Relaxed structures from a DFT study of a Si vacancy near the interface of pseudomorphic Si0.75Ge0.25 on Si(001)

They can include metastable forms and reference structures, such as a clean host or a free molecule. Learned potentials proposed many of the starting structures, and made any amorphous part.

A periodic cell (Ge30Si209, charge +1, net moment 1 μB), relaxed in r2SCAN:
239
Lattice="12.174 0 0 0 12.174 0 0 0 32.9198" pbc="T T T"
Si 7.91 0.589 0.692
Si 11.557 1.845 0.695
Si 3.033 3.022 0.716
Si 6.674 4.274 0.693
Ge 10.338 5.465 0.719
Si 1.824 6.675 0.715
Si 5.465 7.915 0.713
Ge 9.117 9.126 0.718
Ge 0.624 10.301 0.697
Si 4.264 11.555 0.721
Ge 0.009 0.018 2.093
Si 3.657 1.207 2.087
Ge 7.308 2.434 2.089
Si 10.966 3.625 2.11
Si 2.405 4.842 2.068
Si 6.103 6.098 2.061
Si 9.748 7.301 2.124
Si 1.228 8.472 2.114
Si 4.855 9.73 2.094
Si 8.47 10.97 2.093
Ge 4.248 5.488 3.447
Si 7.91 6.701 3.444
Si 1.862 0.602 3.474
Si 5.469 1.79 3.469
Si 9.162 3.021 3.483
Si 0.602 4.266 3.467
Si 11.579 7.887 3.482
Si 3.039 9.127 3.473
Si 6.67 10.345 3.468
Ge 10.306 11.56 3.503
Si 3.613 7.311 4.849
Si 7.296 8.509 4.799
Si 10.974 9.703 4.836
Si 2.466 10.966 4.833
Si 6.09 12.17 4.847
Si 9.723 1.237 4.9
Ge 1.212 2.428 4.876
Ge 4.872 3.62 4.885
Ge 8.534 4.871 4.861
Si 0.006 6.07 4.864
Si 7.891 0.633 6.231
Si 1.825 6.676 6.234
Ge 5.482 7.877 6.214
Ge 9.137 9.073 6.21
Ge 0.622 10.36 6.231
Si 4.264 11.607 6.209
Si 11.539 1.818 6.278
Si 3.034 3.042 6.292
Si 6.711 4.247 6.271
Si 10.385 5.458 6.26
Si 3.662 1.218 7.629
Si 7.31 2.433 7.629
Si 10.964 3.644 7.647
Si 2.435 4.871 7.633
Si 6.086 6.048 7.636
Si 9.728 7.244 7.627
Si 1.213 8.494 7.593
Ge 4.887 9.779 7.608
Ge 8.544 10.97 7.622
Si 0.006 0.021 7.652
Si 1.842 0.622 9.001
Si 5.484 1.848 8.989
Si 9.133 3.025 9.006
Si 0.62 4.259 9.011
Si 4.268 5.439 8.999
Si 7.912 6.646 8.986
Ge 11.561 7.91 9.012
Ge 3.012 9.139 9.009
Si 6.717 10.349 9.009
Si 10.382 11.569 9.032
Ge 6.127 0.022 10.386
Si 9.739 1.207 10.379
Si 1.261 2.445 10.37
Si 4.875 3.638 10.393
Si 8.496 4.839 10.362
Si 0.035 6.071 10.393
Ge 3.668 7.266 10.416
Ge 7.326 8.503 10.388
Si 10.962 9.758 10.42
Si 2.391 10.981 10.388
Ge 10.33 5.504 11.742
Si 7.96 0.622 11.8
Ge 11.599 1.791 11.755
Si 3.054 3.046 11.77
Si 6.7 4.251 11.761
Si 1.82 6.668 11.8
Si 5.51 7.87 11.801
Si 9.15 9.16 11.793
Si 0.618 10.338 11.78
Ge 4.238 11.573 11.776
Si 7.33 2.45 13.139
Si 9.711 7.333 13.149
Si 1.254 8.521 13.133
Si 3.623 1.234 13.164
Ge 10.966 3.655 13.182
Si 2.459 4.859 13.157
Si 6.109 6.059 13.161
Ge 4.904 9.708 13.197
Si 8.545 10.973 13.175
Si 0.021 12.131 13.178
Si 1.837 0.567 14.535
Ge 5.487 1.826 14.54
Si 9.107 3.067 14.545
Si 0.656 4.255 14.527
Si 4.28 5.472 14.528
Si 7.919 6.698 14.533
Ge 11.569 7.941 14.516
Si 10.372 11.559 14.544
Si 3.038 9.106 14.555
Si 6.756 10.351 14.575
Ge 9.737 1.234 15.939
Ge 1.239 2.421 15.931
Si 4.88 3.683 15.935
Si 8.52 4.882 15.908
Ge 0.034 6.07 15.935
Si 3.686 7.295 15.899
Si 7.347 8.508 15.931
Si 10.964 9.761 15.941
Si 2.448 10.934 15.918
Si 6.102 12.152 15.936
Si 7.899 0.587 17.319
Si 11.584 1.845 17.349
Si 3.077 3.055 17.312
Si 6.713 4.266 17.285
Si 10.336 5.457 17.29
Si 1.892 6.706 17.289
Si 5.503 7.914 17.272
Si 9.175 9.107 17.317
Si 0.616 10.355 17.292
Si 4.265 11.561 17.281
Si 6.113 6.093 18.642
Si 4.889 9.741 18.637
Si 3.669 1.222 18.655
Si 7.312 2.434 18.653
Si 10.961 3.695 18.709
Si 2.449 4.897 18.674
Si 9.799 7.256 18.701
Si 1.252 8.511 18.655
Si 8.536 10.929 18.665
Si 0.011 12.171 18.674
Si 1.824 0.662 20.012
Si 5.49 1.826 20.02
Si 9.137 3.017 20.028
Si 0.609 4.403 20.045
Si 4.292 5.486 20.009
Si 7.935 6.678 20.02
Si 3.062 9.166 19.999
Si 6.703 10.334 20.015
Si 10.371 11.503 20.018
Si 11.684 7.784 20.051
Si 3.629 7.313 21.343
Si 9.749 1.173 21.378
Si 1.19 2.521 21.382
Si 4.874 3.655 21.374
Si 8.541 4.852 21.384
Si 7.297 8.501 21.369
Si 10.988 9.638 21.381
Si 2.43 10.989 21.372
Si 6.093 12.166 21.371
Si 1.777 6.695 22.643
Si 7.915 0.591 22.736
Si 11.559 1.829 22.731
Si 3.043 3.045 22.729
Si 6.701 4.249 22.738
Si 10.355 5.463 22.741
Si 5.462 7.901 22.735
Si 9.127 9.102 22.733
Si 0.606 10.351 22.727
Si 4.26 11.568 22.729
Si 2.374 4.876 24.04
Si 1.172 8.494 24.049
Si 12.165 0 24.09
Si 3.645 1.214 24.09
Si 7.303 2.421 24.093
Si 10.941 3.646 24.095
Si 6.073 6.075 24.085
Si 9.73 7.278 24.088
Si 4.856 9.731 24.081
Si 8.519 10.937 24.089
Si 1.817 0.603 25.447
Si 5.47 1.817 25.448
Si 0.592 4.254 25.449
Si 4.228 5.485 25.422
Si 3.028 9.1 25.423
Si 6.687 10.332 25.447
Si 9.117 3.03 25.459
Si 7.899 6.681 25.454
Si 11.547 7.899 25.451
Si 10.339 11.558 25.451
Si 9.728 1.205 26.82
Si 1.209 2.428 26.811
Si 4.842 3.647 26.79
Si 8.505 4.856 26.814
Si 12.161 6.078 26.814
Si 3.632 7.293 26.801
Si 7.291 8.51 26.811
Si 10.947 9.731 26.81
Si 2.414 10.936 26.792
Si 6.074 12.161 26.806
Si 7.896 0.596 28.173
Si 11.557 1.821 28.174
Si 3.034 3.035 28.17
Si 6.67 4.254 28.163
Si 10.333 5.465 28.174
Si 1.814 6.687 28.172
Si 5.465 7.899 28.165
Si 9.12 9.122 28.171
Si 0.601 10.336 28.169
Si 4.246 11.544 28.159
Si 3.641 1.204 29.526
Si 7.282 2.424 29.528
Si 10.947 3.644 29.541
Si 2.428 4.862 29.532
Si 6.066 6.074 29.53
Si 9.724 7.293 29.529
Si 1.213 8.515 29.533
Si 4.859 9.724 29.524
Si 8.511 10.948 29.535
Si 12.172 12.166 29.529
Si 1.821 0.598 30.896
Si 5.463 1.812 30.899
Si 9.112 3.031 30.891
Si 0.607 4.255 30.895
Si 4.247 5.469 30.904
Si 7.894 6.687 30.886
Si 11.556 7.899 30.883
Si 3.045 9.115 30.895
Si 6.682 10.337 30.891
Si 10.344 11.563 30.887
Si 8.488 4.857 32.242
Si 7.268 8.505 32.247
Si 10.947 9.727 32.226
Si 2.467 10.951 32.246
Si 9.734 1.21 32.26
Si 1.214 2.428 32.258
Si 4.849 3.641 32.266
Si 0.013 6.088 32.251
Si 3.644 7.295 32.273
Si 6.08 12.16 32.261

A periodic cell (Ge30Si209, charge +1, net moment 1 μB), relaxed in r2SCAN:
239
Lattice="12.174 0 0 0 12.174 0 0 0 32.9198" pbc="T T T"
Si 7.91 0.601 0.689
Si 11.559 1.856 0.694
Si 3.034 3.034 0.713
Si 6.677 4.288 0.692
Ge 10.34 5.476 0.716
Si 1.826 6.686 0.711
Si 5.466 7.927 0.706
Ge 9.117 9.137 0.714
Ge 0.624 10.312 0.693
Si 4.264 11.566 0.716
Ge 0.011 0.028 2.09
Si 3.658 1.217 2.083
Ge 7.309 2.446 2.086
Si 10.968 3.635 2.108
Si 2.407 4.853 2.065
Si 6.105 6.111 2.058
Si 9.75 7.312 2.121
Si 1.229 8.483 2.11
Si 4.856 9.74 2.089
Si 8.472 10.98 2.09
Ge 4.25 5.498 3.442
Si 7.912 6.711 3.44
Si 1.864 0.611 3.471
Si 5.47 1.798 3.465
Si 9.163 3.03 3.48
Si 0.604 4.276 3.464
Si 11.581 7.896 3.479
Si 3.04 9.136 3.469
Si 6.671 10.353 3.463
Ge 10.307 11.569 3.499
Si 6.091 0.004 4.843
Si 3.615 7.321 4.846
Si 7.298 8.518 4.795
Si 10.976 9.712 4.833
Si 2.468 10.975 4.829
Si 9.724 1.245 4.897
Ge 1.214 2.436 4.873
Ge 4.872 3.628 4.88
Ge 8.535 4.88 4.857
Si 0.008 6.079 4.86
Si 7.892 0.64 6.227
Si 1.827 6.683 6.23
Ge 5.484 7.885 6.21
Ge 9.139 9.081 6.207
Ge 0.624 10.367 6.228
Si 4.266 11.615 6.206
Si 11.541 1.824 6.274
Si 3.036 3.049 6.288
Si 6.711 4.253 6.266
Si 10.387 5.465 6.255
Si 0.008 0.027 7.649
Si 3.663 1.225 7.625
Si 7.31 2.44 7.625
Si 10.965 3.65 7.642
Si 2.436 4.878 7.629
Si 6.086 6.054 7.629
Si 9.729 7.25 7.622
Si 1.216 8.5 7.589
Ge 4.89 9.788 7.606
Ge 8.546 10.977 7.618
Si 1.844 0.627 8.998
Si 5.486 1.854 8.986
Si 9.135 3.029 9
Si 0.622 4.264 9.006
Si 4.271 5.444 8.995
Si 7.912 6.649 8.978
Ge 11.563 7.914 9.006
Ge 3.016 9.143 9.005
Si 6.721 10.357 9.007
Si 10.383 11.574 9.027
Ge 6.131 0.031 10.386
Si 9.741 1.212 10.374
Si 1.263 2.451 10.365
Si 4.877 3.644 10.389
Si 8.498 4.843 10.356
Si 0.036 6.075 10.387
Ge 3.67 7.269 10.413
Ge 7.325 8.504 10.378
Si 10.963 9.761 10.413
Si 2.393 10.983 10.383
Ge 11.6 1.793 11.75
Ge 10.331 5.507 11.737
Si 7.964 0.632 11.8
Si 3.057 3.05 11.765
Si 6.705 4.254 11.757
Si 1.821 6.669 11.796
Si 5.514 7.872 11.798
Si 9.147 9.159 11.78
Si 0.619 10.34 11.772
Ge 4.241 11.576 11.772
Si 7.338 2.462 13.144
Si 9.713 7.336 13.141
Si 1.252 8.521 13.126
Si 3.625 1.237 13.156
Ge 10.968 3.658 13.177
Si 2.461 4.861 13.154
Si 6.113 6.06 13.159
Ge 4.903 9.705 13.193
Si 8.541 10.968 13.158
Si 0.022 12.132 13.167
Si 1.838 0.566 14.524
Ge 5.49 1.829 14.533
Si 0.658 4.248 14.524
Si 4.285 5.472 14.524
Si 7.927 6.704 14.536
Ge 11.568 7.942 14.512
Si 10.363 11.555 14.521
Si 9.117 3.084 14.557
Si 3.035 9.103 14.552
Si 6.758 10.352 14.571
Ge 9.727 1.218 15.914
Ge 1.24 2.41 15.922
Si 4.886 3.681 15.925
Si 8.533 4.91 15.933
Ge 0.039 6.069 15.923
Si 3.683 7.291 15.895
Si 7.341 8.507 15.93
Si 10.96 9.768 15.924
Si 2.439 10.929 15.906
Si 6.092 12.149 15.928
Si 7.886 0.593 17.305
Si 11.566 1.813 17.315
Si 3.085 3.053 17.301
Si 6.716 4.276 17.288
Si 10.374 5.489 17.334
Si 1.885 6.702 17.294
Si 5.497 7.919 17.273
Si 9.182 9.123 17.323
Si 0.61 10.335 17.288
Si 4.253 11.552 17.273
Si 3.661 1.212 18.641
Si 7.302 2.434 18.647
Si 6.112 6.102 18.64
Si 1.21 8.492 18.628
Si 4.854 9.731 18.636
Si 10.955 3.641 18.66
Si 2.461 4.879 18.652
Si 9.797 7.31 18.716
Si 8.51 10.942 18.656
Si 0 12.151 18.657
Si 1.816 0.639 19.997
Si 5.476 1.825 20.01
Si 9.132 3.012 20.012
Si 0.589 4.344 19.99
Si 4.281 5.495 20.017
Si 7.947 6.7 20.032
Si 3.009 9.136 19.997
Si 6.679 10.332 20.009
Si 10.362 11.477 20.005
Si 12.099 6.196 21.319
Si 9.739 1.164 21.365
Si 1.197 2.48 21.36
Si 4.864 3.655 21.366
Si 8.506 4.843 21.372
Si 3.64 7.322 21.36
Si 7.282 8.516 21.381
Si 10.934 9.605 21.353
Si 2.415 10.971 21.356
Si 6.076 12.166 21.364
Si 7.902 0.594 22.724
Si 11.553 1.827 22.709
Si 3.026 3.061 22.717
Si 6.68 4.256 22.735
Si 10.323 5.513 22.704
Si 1.781 6.747 22.683
Si 5.457 7.915 22.736
Si 9.112 9.114 22.735
Si 0.585 10.312 22.686
Si 4.243 11.568 22.721
Si 3.634 1.224 24.077
Si 7.294 2.427 24.084
Si 10.952 3.662 24.066
Si 2.393 4.888 24.057
Si 6.07 6.087 24.089
Si 9.711 7.302 24.107
Si 1.205 8.535 24.096
Si 4.854 9.746 24.088
Si 8.51 10.957 24.095
Si 12.15 12.16 24.061
Si 1.808 0.602 25.427
Si 5.462 1.827 25.439
Si 9.118 3.054 25.433
Si 0.59 4.272 25.437
Si 4.229 5.492 25.428
Si 11.549 7.916 25.449
Si 6.681 10.347 25.449
Si 10.338 11.566 25.444
Si 7.889 6.692 25.461
Si 3.034 9.139 25.452
Si 6.071 0.005 26.806
Si 9.734 1.228 26.8
Si 1.201 2.435 26.792
Si 4.845 3.656 26.79
Si 8.504 4.865 26.812
Si 12.159 6.091 26.811
Si 3.638 7.309 26.806
Si 7.29 8.524 26.814
Si 10.947 9.743 26.811
Si 2.422 10.965 26.806
Si 7.9 0.616 28.16
Si 11.557 1.834 28.166
Si 3.03 3.043 28.157
Si 6.671 4.26 28.163
Si 10.332 5.476 28.169
Si 1.815 6.7 28.168
Si 5.465 7.912 28.167
Si 9.119 9.136 28.17
Si 0.601 10.353 28.168
Si 4.248 11.57 28.17
Si 12.17 0.006 29.526
Si 3.642 1.225 29.531
Si 7.285 2.435 29.528
Si 10.947 3.656 29.537
Si 2.426 4.872 29.523
Si 6.069 6.085 29.527
Si 9.725 7.305 29.526
Si 1.212 8.527 29.53
Si 4.861 9.739 29.523
Si 8.513 10.967 29.528
Si 1.82 0.613 30.894
Si 5.465 1.829 30.901
Si 9.114 3.042 30.889
Si 0.608 4.265 30.891
Si 4.247 5.478 30.896
Si 7.895 6.697 30.884
Si 11.556 7.911 30.879
Si 3.045 9.128 30.891
Si 6.684 10.354 30.886
Si 10.344 11.578 30.885
Si 8.491 4.869 32.239
Si 0.014 6.1 32.247
Si 7.271 8.519 32.241
Si 10.947 9.739 32.222
Si 2.466 10.963 32.242
Si 6.08 -0.001 32.259
Si 9.735 1.222 32.259
Si 1.214 2.44 32.257
Si 4.852 3.655 32.265
Si 3.644 7.305 32.266

A periodic cell (Ge30Si209, charge +1, net moment 1 μB), relaxed in r2SCAN:
239
Lattice="12.174 0 0 0 12.174 0 0 0 32.9198" pbc="T T T"
Si 7.912 0.605 0.689
Si 11.559 1.86 0.694
Si 3.036 3.038 0.713
Si 6.678 4.292 0.692
Ge 10.341 5.481 0.716
Si 1.828 6.691 0.711
Si 5.469 7.933 0.706
Ge 9.12 9.141 0.714
Ge 0.627 10.316 0.692
Si 4.267 11.571 0.715
Ge 0.01 0.031 2.09
Si 3.658 1.22 2.083
Ge 7.308 2.449 2.086
Si 10.966 3.638 2.109
Si 2.406 4.856 2.065
Si 6.104 6.114 2.057
Si 9.749 7.315 2.122
Si 1.229 8.486 2.111
Si 4.856 9.744 2.089
Si 8.471 10.983 2.09
Ge 4.249 5.5 3.442
Si 7.911 6.712 3.441
Si 1.863 0.612 3.471
Si 5.469 1.8 3.465
Si 9.162 3.031 3.481
Si 0.603 4.277 3.464
Si 11.58 7.897 3.479
Si 3.04 9.138 3.469
Si 6.67 10.354 3.465
Ge 10.307 11.569 3.5
Si 6.089 0.004 4.844
Si 3.612 7.32 4.846
Si 7.295 8.517 4.797
Si 10.973 9.711 4.834
Si 2.466 10.975 4.829
Si 9.722 1.244 4.898
Ge 1.211 2.436 4.874
Ge 4.87 3.628 4.88
Ge 8.531 4.879 4.859
Si 0.004 6.079 4.862
Si 7.89 0.638 6.229
Si 1.824 6.68 6.231
Ge 5.481 7.881 6.212
Ge 9.136 9.078 6.208
Ge 0.622 10.365 6.228
Si 4.263 11.613 6.207
Si 11.538 1.823 6.276
Si 3.033 3.047 6.289
Si 6.708 4.25 6.268
Si 10.383 5.462 6.257
Si 0.004 0.023 7.649
Si 3.659 1.221 7.627
Si 7.305 2.436 7.628
Si 10.959 3.646 7.645
Si 2.431 4.873 7.631
Si 6.079 6.048 7.633
Si 9.723 7.246 7.624
Si 1.211 8.496 7.589
Ge 4.885 9.783 7.606
Ge 8.54 10.972 7.619
Si 1.84 0.621 8.999
Si 5.48 1.847 8.99
Si 9.129 3.024 9.004
Si 0.616 4.258 9.008
Si 4.263 5.435 9.001
Si 7.905 6.643 8.981
Ge 11.558 7.908 9.007
Ge 3.011 9.137 9.005
Si 6.714 10.35 9.009
Si 10.379 11.568 9.027
Ge 6.123 0.021 10.389
Si 9.736 1.203 10.375
Si 1.256 2.443 10.367
Si 4.868 3.632 10.397
Si 8.488 4.837 10.361
Si 0.028 6.069 10.389
Ge 3.662 7.262 10.415
Ge 7.316 8.497 10.383
Si 10.957 9.754 10.414
Si 2.386 10.975 10.385
Ge 10.324 5.498 11.739
Si 7.958 0.62 11.799
Ge 11.595 1.783 11.751
Si 3.047 3.033 11.775
Si 6.694 4.247 11.764
Si 1.814 6.661 11.797
Si 5.503 7.865 11.804
Si 9.14 9.15 11.782
Si 0.612 10.33 11.774
Ge 4.231 11.566 11.777
Si 7.329 2.448 13.14
Si 9.705 7.328 13.143
Si 1.243 8.511 13.129
Si 3.61 1.214 13.172
Ge 10.961 3.646 13.175
Si 2.454 4.85 13.153
Si 6.1 6.055 13.167
Ge 4.891 9.697 13.201
Si 8.534 10.957 13.161
Si 0.014 12.12 13.169
Si 1.819 0.537 14.547
Ge 5.483 1.816 14.532
Si 0.655 4.234 14.519
Si 4.269 5.464 14.536
Si 7.918 6.697 14.538
Ge 11.56 7.93 14.516
Si 10.355 11.545 14.522
Si 9.108 3.067 14.551
Si 3.019 9.091 14.564
Si 6.747 10.345 14.575
Ge 9.719 1.206 15.914
Ge 1.235 2.399 15.922
Si 4.885 3.669 15.923
Si 8.524 4.892 15.921
Ge 0.037 6.05 15.916
Si 3.665 7.285 15.912
Si 7.33 8.501 15.932
Si 10.949 9.757 15.926
Si 2.412 10.892 15.945
Si 6.08 12.139 15.932
Si 7.876 0.586 17.307
Si 11.561 1.8 17.311
Si 3.09 3.032 17.294
Si 6.714 4.269 17.286
Si 10.369 5.46 17.313
Si 1.862 6.679 17.319
Si 5.486 7.911 17.28
Si 9.171 9.123 17.323
Si 0.568 10.282 17.348
Si 4.239 11.537 17.281
Si 3.66 1.2 18.646
Si 7.303 2.433 18.649
Si 2.48 4.85 18.647
Si 6.126 6.1 18.64
Si 4.829 9.716 18.642
Si 10.961 3.627 18.657
Si 9.809 7.289 18.669
Si 1.136 8.41 18.713
Si 8.496 10.941 18.662
Si 12.162 12.147 18.665
Si 1.818 0.62 20.001
Si 5.477 1.825 20.01
Si 9.127 3.041 20.012
Si 0.619 4.291 19.984
Si 4.294 5.491 20.016
Si 7.966 6.721 20.03
Si 2.98 9.112 20.022
Si 6.659 10.335 20.015
Si 10.329 11.547 20.018
Si 12.172 6.18 21.232
Si 6.079 0.001 21.369
Si 9.728 1.214 21.372
Si 1.214 2.452 21.366
Si 4.877 3.656 21.368
Si 8.52 4.87 21.367
Si 3.664 7.314 21.371
Si 7.3 8.532 21.379
Si 10.928 9.732 21.372
Si 2.418 10.965 21.367
Si 7.904 0.61 22.73
Si 11.558 1.843 22.714
Si 3.038 3.062 22.718
Si 6.694 4.268 22.733
Si 10.364 5.553 22.655
Si 1.794 6.746 22.674
Si 5.479 7.923 22.738
Si 9.121 9.147 22.736
Si 0.586 10.352 22.71
Si 4.248 11.574 22.725
Si 10.969 3.697 24.044
Si 12.162 0.013 24.079
Si 3.643 1.23 24.082
Si 7.301 2.442 24.086
Si 2.404 4.894 24.053
Si 6.084 6.095 24.089
Si 9.736 7.32 24.081
Si 1.205 8.541 24.08
Si 4.863 9.753 24.088
Si 8.511 10.972 24.099
Si 1.816 0.625 25.44
Si 5.47 1.839 25.442
Si 9.134 3.077 25.419
Si 0.599 4.287 25.434
Si 4.239 5.502 25.426
Si 7.912 6.704 25.445
Si 11.558 7.928 25.445
Si 3.035 9.145 25.442
Si 10.343 11.582 25.447
Si 6.684 10.362 25.454
Si 6.075 0.016 26.809
Si 9.742 1.247 26.795
Si 1.209 2.454 26.799
Si 4.851 3.668 26.791
Si 8.516 4.879 26.805
Si 12.166 6.104 26.808
Si 3.642 7.319 26.801
Si 7.302 8.533 26.805
Si 10.952 9.755 26.808
Si 2.427 10.973 26.802
Si 7.908 0.631 28.156
Si 11.562 1.847 28.167
Si 3.036 3.059 28.163
Si 6.68 4.272 28.158
Si 10.34 5.487 28.168
Si 1.821 6.71 28.166
Si 5.474 7.92 28.159
Si 9.126 9.145 28.168
Si 0.606 10.362 28.166
Si 4.25 11.579 28.17
Si 0 0.016 29.524
Si 3.643 1.234 29.53
Si 7.289 2.446 29.526
Si 10.951 3.667 29.538
Si 2.43 4.884 29.527
Si 6.074 6.094 29.524
Si 9.729 7.314 29.525
Si 1.217 8.537 29.529
Si 4.868 9.746 29.519
Si 8.519 10.978 29.523
Si 1.822 0.621 30.894
Si 5.468 1.837 30.898
Si 9.117 3.051 30.889
Si 0.611 4.274 30.893
Si 4.252 5.488 30.897
Si 7.899 6.705 30.882
Si 11.56 7.918 30.878
Si 3.051 9.135 30.888
Si 6.689 10.363 30.882
Si 10.348 11.585 30.883
Si 8.492 4.876 32.239
Si 0.016 6.107 32.248
Si 7.274 8.527 32.239
Si 10.95 9.746 32.221
Si 2.469 10.97 32.24
Si 6.082 0.006 32.257
Si 9.736 1.228 32.258
Si 1.215 2.447 32.257
Si 4.853 3.662 32.264
Si 3.647 7.313 32.267

A periodic cell (Ge30Si209, charge +2), relaxed in r2SCAN:
239
Lattice="12.174 0 0 0 12.174 0 0 0 32.9198" pbc="T T T"
Si 7.914 0.6 0.69
Si 11.562 1.854 0.694
Si 3.037 3.033 0.713
Si 6.68 4.287 0.692
Ge 10.343 5.475 0.716
Si 1.829 6.685 0.71
Si 5.469 7.926 0.705
Ge 9.121 9.136 0.715
Ge 0.628 10.311 0.693
Si 4.268 11.566 0.716
Ge 0.01 0.026 2.09
Si 3.657 1.216 2.083
Ge 7.308 2.444 2.085
Si 10.967 3.633 2.107
Si 2.406 4.852 2.064
Si 6.104 6.109 2.057
Si 9.749 7.309 2.12
Si 1.228 8.481 2.109
Si 4.855 9.738 2.088
Si 8.471 10.978 2.09
Ge 4.249 5.497 3.441
Si 7.91 6.709 3.439
Si 1.862 0.61 3.47
Si 5.468 1.797 3.463
Si 9.162 3.029 3.479
Si 0.602 4.275 3.462
Si 11.58 7.894 3.478
Si 3.039 9.135 3.467
Si 6.669 10.351 3.462
Ge 10.306 11.567 3.498
Si 6.087 0.003 4.841
Si 3.61 7.319 4.844
Si 7.293 8.516 4.794
Si 10.972 9.71 4.831
Si 2.464 10.973 4.827
Si 9.719 1.243 4.895
Ge 1.208 2.434 4.871
Ge 4.867 3.626 4.877
Ge 8.529 4.877 4.855
Si 0.002 6.077 4.859
Si 7.886 0.639 6.225
Si 1.821 6.681 6.227
Ge 5.479 7.882 6.207
Ge 9.134 9.079 6.205
Ge 0.619 10.366 6.225
Si 4.26 11.614 6.203
Si 11.534 1.824 6.272
Si 3.029 3.048 6.284
Si 6.705 4.251 6.263
Si 10.38 5.463 6.253
Si -0.001 0.026 7.644
Si 3.654 1.224 7.622
Si 7.301 2.438 7.623
Si 10.954 3.648 7.641
Si 2.426 4.875 7.626
Si 6.076 6.05 7.628
Si 9.719 7.247 7.62
Si 1.207 8.498 7.585
Ge 4.882 9.786 7.601
Ge 8.537 10.974 7.615
Si 1.834 0.627 8.993
Si 5.474 1.852 8.983
Si 9.122 3.029 9
Si 0.611 4.263 9.002
Si 4.259 5.44 8.992
Si 7.901 6.646 8.976
Ge 11.553 7.913 9.002
Ge 3.007 9.142 8.999
Si 6.71 10.354 9.003
Si 10.374 11.573 9.024
Ge 6.117 0.027 10.381
Si 9.728 1.209 10.369
Si 1.25 2.45 10.362
Si 4.861 3.639 10.389
Si 8.48 4.843 10.358
Si 0.022 6.074 10.383
Ge 3.656 7.267 10.406
Ge 7.312 8.501 10.376
Si 10.951 9.759 10.409
Si 2.379 10.981 10.376
Ge 11.588 1.792 11.745
Ge 10.317 5.506 11.732
Si 7.949 0.629 11.793
Si 3.041 3.045 11.766
Si 6.683 4.255 11.76
Si 1.808 6.668 11.789
Si 5.496 7.87 11.795
Si 9.134 9.158 11.776
Si 0.606 10.339 11.767
Ge 4.223 11.575 11.767
Si 7.319 2.457 13.135
Si 2.446 4.861 13.148
Si 9.696 7.335 13.135
Si 1.236 8.52 13.119
Si 3.607 1.228 13.159
Ge 10.952 3.656 13.17
Si 6.085 6.064 13.165
Ge 4.884 9.705 13.187
Si 8.524 10.967 13.152
Si 0.006 12.13 13.161
Si 1.814 0.56 14.53
Ge 5.473 1.827 14.527
Si 9.1 3.076 14.544
Si 0.646 4.247 14.513
Si 4.252 5.476 14.538
Si 7.908 6.703 14.529
Ge 11.552 7.942 14.504
Si 10.346 11.557 14.512
Si 3.011 9.1 14.553
Si 6.735 10.354 14.563
Ge 9.713 1.217 15.907
Ge 1.228 2.415 15.916
Si 4.873 3.679 15.921
Si 8.51 4.9 15.914
Ge 0.018 6.066 15.91
Si 3.647 7.304 15.917
Si 7.314 8.509 15.915
Si 10.936 9.767 15.91
Si 2.427 10.92 15.916
Si 6.078 12.149 15.923
Si 7.874 0.593 17.3
Si 11.554 1.826 17.302
Si 3.077 3.05 17.294
Si 6.705 4.272 17.28
Si 10.353 5.471 17.306
Si 1.827 6.695 17.328
Si 5.479 7.916 17.275
Si 9.153 9.126 17.302
Si 0.567 10.344 17.298
Si 4.239 11.553 17.276
Si 3.658 1.216 18.642
Si 7.297 2.435 18.642
Si 6.111 6.099 18.633
Si 4.841 9.731 18.631
Si 8.493 10.941 18.648
Si 12.168 0.005 18.652
Si 10.948 3.645 18.655
Si 2.463 4.871 18.656
Si 9.774 7.3 18.653
Si 1.194 8.527 18.657
Si 1.82 0.635 19.998
Si 5.478 1.826 20.009
Si 9.128 3.018 20.006
Si 0.6 4.31 19.985
Si 4.287 5.492 20.015
Si 7.954 6.701 20.019
Si 3.002 9.136 20.028
Si 6.668 10.333 20.013
Si 10.348 11.515 19.988
Si 9.74 1.188 21.371
Si 1.211 2.466 21.369
Si 4.873 3.655 21.366
Si 8.515 4.85 21.365
Si 12.159 6.126 21.352
Si 3.659 7.313 21.368
Si 7.297 8.515 21.368
Si 10.976 9.713 21.365
Si 2.438 10.987 21.369
Si 6.086 12.172 21.365
Si 7.914 0.595 22.724
Si 11.564 1.829 22.711
Si 3.041 3.06 22.72
Si 6.692 4.257 22.732
Si 10.333 5.51 22.7
Si 1.811 6.738 22.703
Si 5.479 7.915 22.737
Si 9.144 9.098 22.706
Si 0.623 10.33 22.709
Si 4.265 11.575 22.731
Si 12.163 0.001 24.077
Si 3.65 1.227 24.084
Si 7.306 2.431 24.084
Si 10.967 3.663 24.07
Si 2.415 4.879 24.072
Si 6.085 6.087 24.089
Si 9.735 7.302 24.102
Si 1.22 8.532 24.103
Si 4.87 9.745 24.088
Si 8.539 10.954 24.079
Si 1.827 0.606 25.436
Si 5.478 1.828 25.443
Si 9.131 3.054 25.433
Si 0.604 4.273 25.442
Si 4.25 5.491 25.436
Si 6.704 10.34 25.439
Si 10.352 11.563 25.446
Si 7.906 6.693 25.456
Si 11.564 7.916 25.453
Si 3.051 9.138 25.455
Si 6.091 0.002 26.8
Si 9.745 1.228 26.802
Si 1.211 2.436 26.799
Si 4.86 3.655 26.797
Si 8.518 4.867 26.811
Si 12.17 6.091 26.816
Si 3.651 7.308 26.809
Si 7.305 8.523 26.812
Si 10.959 9.742 26.816
Si 2.436 10.964 26.809
Si 7.912 0.615 28.161
Si 11.567 1.832 28.169
Si 3.043 3.043 28.161
Si 6.685 4.261 28.165
Si 10.343 5.476 28.171
Si 1.826 6.7 28.17
Si 5.478 7.912 28.167
Si 9.13 9.135 28.172
Si 0.613 10.352 28.17
Si 4.265 11.568 28.167
Si 0.005 0.005 29.529
Si 3.653 1.222 29.53
Si 7.294 2.435 29.529
Si 10.954 3.655 29.538
Si 2.433 4.871 29.526
Si 6.078 6.085 29.529
Si 9.732 7.304 29.529
Si 1.221 8.526 29.532
Si 4.871 9.738 29.524
Si 8.522 10.966 29.529
Si 1.829 0.611 30.893
Si 5.473 1.829 30.901
Si 9.122 3.041 30.891
Si 0.615 4.264 30.892
Si 4.255 5.478 30.896
Si 7.902 6.697 30.885
Si 11.563 7.91 30.88
Si 3.053 9.127 30.891
Si 6.692 10.354 30.887
Si 10.352 11.576 30.887
Si 8.494 4.868 32.24
Si 0.017 6.098 32.247
Si 7.275 8.518 32.242
Si 10.952 9.738 32.223
Si 2.471 10.962 32.242
Si 9.739 1.22 32.26
Si 1.219 2.438 32.256
Si 4.856 3.655 32.265
Si 3.648 7.304 32.266
Si 6.084 12.173 32.26
